Relaxed surfaces of Hf2Ge (I4/mcm)

Miller indices refer to the conventional cell with roughly a = 6.6 Å, c = 5.3 Å. A slab's termination, or an adsorbate's site, needn't be the most stable one. Unless it was free, the lattice is the bulk crystal's, which may come from another functional.

A (112) slab (8 Ge and 16 Hf atoms), relaxed in r2SCAN:
24
Lattice="5.3652 0 0 0 9.3425 0 0 0 23.3192" pbc="T T F"
Hf 2.047 2.336 7.77
Ge 0.702 0 7.933
Ge 0.702 4.671 7.933
Hf 3.376 5.427 8.315
Hf 3.376 8.587 8.315
Hf 4.655 2.336 9.04
Hf 0.731 7.007 9.536
Hf 2.068 0.886 10.475
Hf 2.068 3.785 10.475
Ge 4.759 0 10.559
Ge 4.759 4.672 10.559
Hf 3.291 7.007 11.106
Hf 4.843 2.336 12.213
Ge 3.375 0 12.76
Ge 3.375 4.671 12.76
Hf 0.701 5.557 12.845
Hf 0.701 8.457 12.845
Hf 2.038 2.336 13.783
Hf 3.479 7.007 14.279
Hf 4.758 0.755 15.004
Hf 4.758 3.916 15.004
Ge 2.067 0 15.386
Ge 2.067 4.671 15.386
Hf 0.722 7.007 15.549

A (112) slab with H added as an adsorbate (16 Ge, 1 H and 32 Hf atoms), relaxed in r2SCAN with the first 24 atoms held:
49
Lattice="-10.7303 0 0 -5.3652 -9.3425 0 0 0 23.3192" pbc="T T F"
Hf -14.048 -7.007 6.52
Hf -8.683 -7.007 6.52
Ge -10.029 -4.671 6.683
Ge -4.663 -4.671 6.683
Ge -10.029 0 6.683
Ge -4.663 0 6.683
Hf -12.72 -3.916 7.065
Hf -7.354 -3.916 7.065
Hf -7.354 -0.755 7.065
Hf -1.989 -0.755 7.065
Hf -11.44 -7.007 7.79
Hf -6.075 -7.007 7.79
Hf -9.999 -2.336 8.286
Hf -4.634 -2.336 8.286
Hf -14.028 -8.457 9.225
Hf -8.663 -8.457 9.225
Hf -8.663 -5.557 9.225
Hf -3.298 -5.557 9.225
Ge -11.336 -4.671 9.309
Ge -5.971 -4.671 9.309
Ge -5.971 0 9.309
Ge -0.606 0 9.309
Hf -7.439 -2.336 9.856
Hf -2.074 -2.336 9.856
Hf -11.252 -7.007 10.964
Hf -5.896 -7.007 10.956
Ge -12.713 -4.67 11.524
Ge -7.357 -4.669 11.507
Ge -7.348 -0.001 11.524
Ge -1.992 -0.003 11.507
Hf -10.034 -3.777 11.598
Hf -4.663 -3.784 11.59
Hf -10.028 -0.887 11.59
Hf -4.669 -0.894 11.598
Hf -14.077 -7.007 12.48
Hf -8.685 -7.007 12.504
Hf -7.264 -2.34 13.018
Hf -1.899 -2.331 13.018
Hf -5.97 -8.579 13.749
Hf -5.97 -5.435 13.749
Hf -11.333 -8.509 13.792
Hf -11.333 -5.505 13.792
Ge -8.66 -4.666 14.11
Ge -3.291 -4.662 14.111
Ge -8.656 -0.01 14.111
Ge -3.294 -0.005 14.11
Hf -10.011 -2.325 14.297
Hf -4.646 -2.346 14.297
H -11.422 -7.007 15.076

A (112) slab with H added as an adsorbate (16 Ge, 1 H and 32 Hf atoms), relaxed in r2SCAN with the first 24 atoms held:
49
Lattice="-10.7303 0 0 -5.3652 -9.3425 0 0 0 23.3192" pbc="T T F"
Hf -14.048 -7.007 6.52
Hf -8.683 -7.007 6.52
Ge -10.029 -4.671 6.683
Ge -4.663 -4.671 6.683
Ge -10.029 0 6.683
Ge -4.663 0 6.683
Hf -12.72 -3.916 7.065
Hf -7.354 -3.916 7.065
Hf -7.354 -0.755 7.065
Hf -1.989 -0.755 7.065
Hf -11.44 -7.007 7.79
Hf -6.075 -7.007 7.79
Hf -9.999 -2.336 8.286
Hf -4.634 -2.336 8.286
Hf -14.028 -8.457 9.225
Hf -8.663 -8.457 9.225
Hf -8.663 -5.557 9.225
Hf -3.298 -5.557 9.225
Ge -11.336 -4.671 9.309
Ge -5.971 -4.671 9.309
Ge -5.971 0 9.309
Ge -0.606 0 9.309
Hf -7.439 -2.336 9.856
Hf -2.074 -2.336 9.856
Hf -5.88 -7.007 10.938
Hf -11.238 -7.007 10.963
Ge -12.728 -9.326 11.521
Ge -7.346 -9.338 11.51
Ge -12.728 -4.687 11.521
Ge -7.346 -4.676 11.51
Hf -10.029 -3.79 11.596
Hf -4.664 -3.781 11.608
Hf -10.029 -0.891 11.608
Hf -4.664 -0.881 11.597
Hf -8.682 -7.007 12.531
Hf -14.093 -7.007 12.653
Hf -7.262 -2.339 13.02
Hf -1.897 -2.332 13.02
Hf -11.32 -8.579 13.758
Hf -5.969 -8.563 13.757
Hf -5.969 -5.452 13.757
Hf -11.32 -5.436 13.757
Ge -8.648 -4.669 14.145
Ge -3.264 -4.596 14.135
Ge -8.629 -0.076 14.136
Ge -3.282 -0.003 14.144
H -4.788 -7.007 14.265
Hf -10.024 -2.361 14.302
Hf -4.659 -2.311 14.302

A (112) slab with N added as an adsorbate (16 Ge, 32 Hf and 1 N atoms), relaxed in r2SCAN with the first 24 atoms held:
49
Lattice="-10.7303 0 0 -5.3652 -9.3425 0 0 0 23.3192" pbc="T T F"
Hf -14.048 -7.007 6.52
Hf -8.683 -7.007 6.52
Ge -10.029 -4.671 6.683
Ge -4.663 -4.671 6.683
Ge -10.029 0 6.683
Ge -4.663 0 6.683
Hf -12.72 -3.916 7.065
Hf -7.354 -3.916 7.065
Hf -7.354 -0.755 7.065
Hf -1.989 -0.755 7.065
Hf -11.44 -7.007 7.79
Hf -6.075 -7.007 7.79
Hf -9.999 -2.336 8.286
Hf -4.634 -2.336 8.286
Hf -14.028 -8.457 9.225
Hf -8.663 -8.457 9.225
Hf -8.663 -5.557 9.225
Hf -3.298 -5.557 9.225
Ge -11.336 -4.671 9.309
Ge -5.971 -4.671 9.309
Ge -5.971 0 9.309
Ge -0.606 0 9.309
Hf -7.439 -2.336 9.856
Hf -2.074 -2.336 9.856
Hf -11.266 -7.007 10.948
Hf -5.875 -7.007 10.942
Ge -12.732 -9.317 11.512
Ge -12.732 -4.697 11.512
Ge -7.327 -4.655 11.515
Ge -1.962 -0.017 11.515
Hf -10.018 -3.838 11.599
Hf -4.635 -3.702 11.555
Hf -10 -0.969 11.555
Hf -4.653 -0.833 11.599
Hf -8.729 -7.007 12.531
Hf -14.114 -7.007 12.592
Hf -1.863 -2.368 13.019
Hf -7.228 -2.304 13.019
N -5.568 -7.007 13.155
Hf -11.326 -8.549 13.738
Hf -11.326 -5.465 13.738
Hf -5.948 -8.846 13.837
Hf -5.948 -5.168 13.837
Ge -3.273 -4.6 14.124
Ge -8.638 -0.071 14.124
Ge -8.666 -9.281 14.165
Ge -8.666 -4.733 14.165
Hf -9.991 -2.4 14.309
Hf -4.626 -2.271 14.309

A (112) slab with N added as an adsorbate (16 Ge, 32 Hf and 1 N atoms), relaxed in r2SCAN with the first 24 atoms held:
49
Lattice="-10.7303 0 0 -5.3652 -9.3425 0 0 0 23.3192" pbc="T T F"
Hf -14.048 -7.007 6.52
Hf -8.683 -7.007 6.52
Ge -10.029 -4.671 6.683
Ge -4.663 -4.671 6.683
Ge -10.029 0 6.683
Ge -4.663 0 6.683
Hf -12.72 -3.916 7.065
Hf -7.354 -3.916 7.065
Hf -7.354 -0.755 7.065
Hf -1.989 -0.755 7.065
Hf -11.44 -7.007 7.79
Hf -6.075 -7.007 7.79
Hf -9.999 -2.336 8.286
Hf -4.634 -2.336 8.286
Hf -14.028 -8.457 9.225
Hf -8.663 -8.457 9.225
Hf -8.663 -5.557 9.225
Hf -3.298 -5.557 9.225
Ge -11.336 -4.671 9.309
Ge -5.971 -4.671 9.309
Ge -5.971 0 9.309
Ge -0.606 0 9.309
Hf -7.439 -2.336 9.856
Hf -2.074 -2.336 9.856
Hf -5.896 -7.017 10.942
Hf -11.248 -7.003 10.975
Ge -12.726 -9.318 11.508
Ge -7.344 -4.677 11.493
Ge -12.704 -4.644 11.537
Hf -9.953 -3.756 11.491
Ge -1.989 -0.013 11.521
Hf -4.669 -3.79 11.592
Hf -10.035 -0.898 11.635
Hf -4.67 -0.88 11.593
Hf -14.083 -6.989 12.535
Hf -8.691 -7.013 12.519
Hf -7.206 -2.309 12.961
Hf -1.919 -2.336 13.14
Hf -5.949 -8.581 13.746
Hf -6.015 -5.506 13.71
Hf -11.331 -8.588 13.758
Hf -11.388 -5.268 13.831
Ge -8.611 -4.675 14.039
Ge -14.002 -9.287 14.15
Ge -3.489 -4.739 14.136
Ge -8.661 -9.337 14.157
Hf -4.682 -2.316 14.315
Hf -9.89 -2.362 14.43
N -11.561 -3.349 14.558

A (211) slab (8 Ge and 16 Hf atoms), relaxed in r2SCAN:
24
Lattice="5.3652 0 0 1.4709 8.3268 0 0 0 24.0229" pbc="T T F"
Ge 2.302 7.248 7.407
Hf 4.797 3.646 7.928
Hf 2.039 1.474 8.15
Hf 4.846 6.856 8.261
Ge 4.753 0.895 8.602
Hf 2.05 4.766 8.594
Ge 3.422 2.831 10.138
Hf 2.25 7.391 10.315
Hf 4.816 5.235 10.651
Hf 0.725 2.355 10.782
Hf 3.323 0.219 11.045
Ge 2.125 4.741 11.395
Ge 6.182 6.671 12.628
Hf 3.514 2.867 12.977
Hf 0.745 0.73 13.241
Hf 3.491 6.178 13.372
Hf 6.057 4.021 13.708
Ge 3.414 0.254 13.885
Ge 2.083 2.19 15.421
Hf 6.258 6.646 15.429
Hf 3.461 4.557 15.762
Hf 4.797 1.612 15.873
Hf 3.51 7.767 16.095
Ge 6.005 4.164 16.616

A (211) slab with H added as an adsorbate (16 Ge, 1 H and 32 Hf atoms), relaxed in r2SCAN with the first 24 atoms held:
49
Lattice="-3.8942 8.3268 0 -10.7303 0 0 0 0 24.0229" pbc="T T F"
Ge -13.794 7.248 6.157
Ge -8.428 7.248 6.157
Hf -11.298 3.646 6.678
Hf -5.933 3.646 6.678
Hf -8.691 1.474 6.9
Hf -3.326 1.474 6.9
Hf -11.249 6.856 7.011
Hf -5.884 6.856 7.011
Hf -8.681 4.766 7.344
Hf -3.316 4.766 7.344
Ge -5.977 0.895 7.352
Ge -0.612 0.895 7.352
Ge -7.308 2.831 8.888
Ge -1.943 2.831 8.888
Hf -13.845 7.391 9.065
Hf -8.48 7.391 9.065
Hf -11.279 5.235 9.401
Hf -5.914 5.235 9.401
Hf -10.005 2.355 9.532
Hf -4.64 2.355 9.532
Hf -7.408 0.219 9.795
Hf -2.043 0.219 9.795
Ge -8.605 4.741 10.145
Ge -3.24 4.741 10.145
Ge -9.914 6.671 11.38
Ge -4.544 6.67 11.391
Hf -7.22 2.868 11.724
Hf -1.855 2.861 11.727
Hf -9.992 0.743 11.995
Hf -4.618 0.733 11.986
Hf -12.604 6.173 12.111
Hf -7.241 6.179 12.119
Hf -10.037 4.02 12.447
Hf -4.676 4.025 12.471
Ge -1.95 0.25 12.642
Ge -7.314 0.257 12.616
Ge -8.654 2.206 14.182
Ge -3.277 2.195 14.177
Hf -4.468 6.631 14.212
Hf -9.843 6.658 14.179
Hf -7.289 4.571 14.504
Hf -11.308 1.608 14.628
Hf -5.941 1.595 14.616
Hf -12.713 4.628 14.575
Hf -12.601 7.801 14.79
Hf -7.228 7.779 14.842
Ge -10.133 4.173 15.337
Ge -4.777 4.072 15.364
H -13.608 6.254 15.565

A (211) slab with N added as an adsorbate (16 Ge, 32 Hf and 1 N atoms), relaxed in r2SCAN with the first 24 atoms held:
49
Lattice="-3.8942 8.3268 0 -10.7303 0 0 0 0 24.0229" pbc="T T F"
Ge -13.794 7.248 6.157
Ge -8.428 7.248 6.157
Hf -11.298 3.646 6.678
Hf -5.933 3.646 6.678
Hf -8.691 1.474 6.9
Hf -3.326 1.474 6.9
Hf -11.249 6.856 7.011
Hf -5.884 6.856 7.011
Hf -8.681 4.766 7.344
Hf -3.316 4.766 7.344
Ge -5.977 0.895 7.352
Ge -0.612 0.895 7.352
Ge -7.308 2.831 8.888
Ge -1.943 2.831 8.888
Hf -13.845 7.391 9.065
Hf -8.48 7.391 9.065
Hf -11.279 5.235 9.401
Hf -5.914 5.235 9.401
Hf -10.005 2.355 9.532
Hf -4.64 2.355 9.532
Hf -7.408 0.219 9.795
Hf -2.043 0.219 9.795
Ge -8.605 4.741 10.145
Ge -3.24 4.741 10.145
Ge -9.922 6.66 11.397
Ge -4.56 6.67 11.373
Hf -7.226 2.857 11.715
Hf -1.85 2.854 11.711
Hf -4.599 0.732 11.929
Hf -9.974 0.716 11.986
Hf -12.619 6.173 12.119
Hf -7.259 6.186 12.153
Hf -4.688 4.037 12.435
Hf -10.039 4.006 12.458
Ge -1.942 0.248 12.64
Ge -7.303 0.246 12.651
Ge -3.274 2.195 14.118
Ge -8.629 2.173 14.189
Hf -9.891 6.617 14.238
Hf -4.466 6.616 14.158
Hf -12.637 4.548 14.507
Hf -7.236 4.52 14.494
Hf -11.282 1.593 14.617
Hf -5.898 1.532 14.711
Hf -12.665 7.763 14.82
Hf -7.236 7.853 14.921
Ge -4.697 4.15 15.345
Ge -10.091 4.118 15.37
N -9.144 8.117 15.504

A (112) slab (8 Ge and 16 Hf atoms), relaxed in RPBE:
24
Lattice="5.4303 0 0 0 9.4462 0 0 0 23.442" pbc="T T F"
Hf 2.062 2.362 7.792
Ge 0.686 4.727 7.927
Ge 0.686 9.442 7.927
Hf 3.396 5.499 8.343
Hf 3.396 8.67 8.343
Hf 4.713 2.362 9.072
Hf 0.733 7.085 9.557
Hf 2.086 0.893 10.511
Hf 2.086 3.831 10.511
Ge 4.816 4.727 10.603
Ge 4.816 9.442 10.603
Hf 3.321 7.085 11.16
Hf 4.895 2.362 12.282
Ge 3.4 0.004 12.84
Ge 3.4 4.719 12.84
Hf 0.699 5.616 12.931
Hf 0.699 8.554 12.931
Hf 2.052 2.362 13.885
Hf 3.503 7.085 14.37
Hf 4.82 0.776 15.099
Hf 4.82 3.947 15.099
Ge 2.099 0.004 15.515
Ge 2.099 4.719 15.515
Hf 0.724 7.085 15.65

A (112) slab with H added as an adsorbate (8 Ge, 1 H and 16 Hf atoms), relaxed in RPBE with the first 13 atoms held:
25
Lattice="5.4303 0 0 0 9.4462 0 0 0 23.442" pbc="T T F"
Hf 2.062 2.362 6.542
Ge 0.686 4.727 6.677
Ge 0.686 9.442 6.677
Hf 3.396 5.499 7.093
Hf 3.396 8.67 7.093
Hf 4.713 2.362 7.822
Hf 0.733 7.085 8.307
Hf 2.086 0.893 9.261
Hf 2.086 3.831 9.261
Ge 4.816 4.727 9.353
Ge 4.816 9.442 9.353
Hf 3.321 7.085 9.91
Hf 4.895 2.362 11.032
Ge 3.41 0 11.599
Ge 3.411 4.724 11.598
Hf 0.702 5.624 11.674
Hf 0.702 8.547 11.676
Hf 2.047 2.363 12.55
Hf 3.489 7.086 13.088
Hf 4.83 0.851 13.885
Hf 4.83 3.875 13.883
Ge 2.114 4.734 14.207
Ge 2.114 9.438 14.208
Hf 0.722 7.086 14.388
H 4.732 2.363 15.188

A (112) slab with H added as an adsorbate (8 Ge, 1 H and 16 Hf atoms), relaxed in RPBE with the first 13 atoms held:
25
Lattice="5.4303 0 0 0 9.4462 0 0 0 23.442" pbc="T T F"
Hf 2.062 2.362 6.542
Ge 0.686 4.727 6.677
Ge 0.686 9.442 6.677
Hf 3.396 5.499 7.093
Hf 3.396 8.67 7.093
Hf 4.713 2.362 7.822
Hf 0.733 7.085 8.307
Hf 2.086 0.893 9.261
Hf 2.086 3.831 9.261
Ge 4.816 4.727 9.353
Ge 4.816 9.442 9.353
Hf 3.321 7.085 9.91
Hf 4.895 2.362 11.032
Ge 3.396 0.02 11.597
Ge 3.395 4.702 11.598
Hf 0.693 5.615 11.694
Hf 0.694 8.553 11.693
Hf 2.019 2.36 12.745
Hf 3.477 7.084 13.095
Hf 4.831 0.803 13.852
Hf 4.83 3.917 13.853
Ge 2.142 4.797 14.268
Ge 2.143 9.37 14.267
H 0.593 2.36 14.404
Hf 0.681 7.084 14.402

A (112) slab with OH added as an adsorbate (8 Ge, 1 H, 16 Hf and 1 O atoms), relaxed in RPBE with the first 13 atoms held:
26
Lattice="5.4303 0 0 0 9.4462 0 0 0 23.442" pbc="T T F"
Hf 2.062 2.362 6.542
Ge 0.686 4.727 6.677
Ge 0.686 9.442 6.677
Hf 3.396 5.499 7.093
Hf 3.396 8.67 7.093
Hf 4.713 2.362 7.822
Hf 0.733 7.085 8.307
Hf 2.086 0.893 9.261
Hf 2.086 3.831 9.261
Ge 4.816 4.727 9.353
Ge 4.816 9.442 9.353
Hf 3.321 7.085 9.91
Hf 4.895 2.362 11.032
Ge 3.425 4.729 11.601
Ge 3.426 9.44 11.601
Hf 0.715 5.621 11.662
Hf 0.715 8.547 11.661
Hf 2.041 2.361 12.465
Hf 3.519 7.084 13.093
Hf 4.842 0.806 13.916
Hf 4.841 3.916 13.917
Ge 2.112 4.742 14.182
Ge 2.113 9.425 14.18
Hf 0.732 7.084 14.39
O 4.646 2.36 15.407
H 3.817 2.36 15.914
